Relaxed crystal structures

Bi2Sn3Te3 (Pm-3m), relaxed in r2SCAN+rVV10:
{"group": "Pm-3m", "cell": {"a": 6.338}, "sites": [["Bi", "1a", 0, 0, 0], ["Sn", "3c", 0, 0.5, 0.5], ["Bi", "1b", 0.5, 0.5, 0.5], ["Te", "3d", 0.5, 0, 0]]}

Ga2SnTe (R3m), relaxed in r2SCAN+rVV10:
{"group": "R3m", "cell": {"a": 4.409, "c": 21.186}, "sites": [["Ga", "3a", 0, 0, 0], ["Te", "3a", 0, 0, 0.1313], ["Ga", "3a", 0, 0, 0.5199], ["Sn", "3a", 0, 0, 0.6439]]}
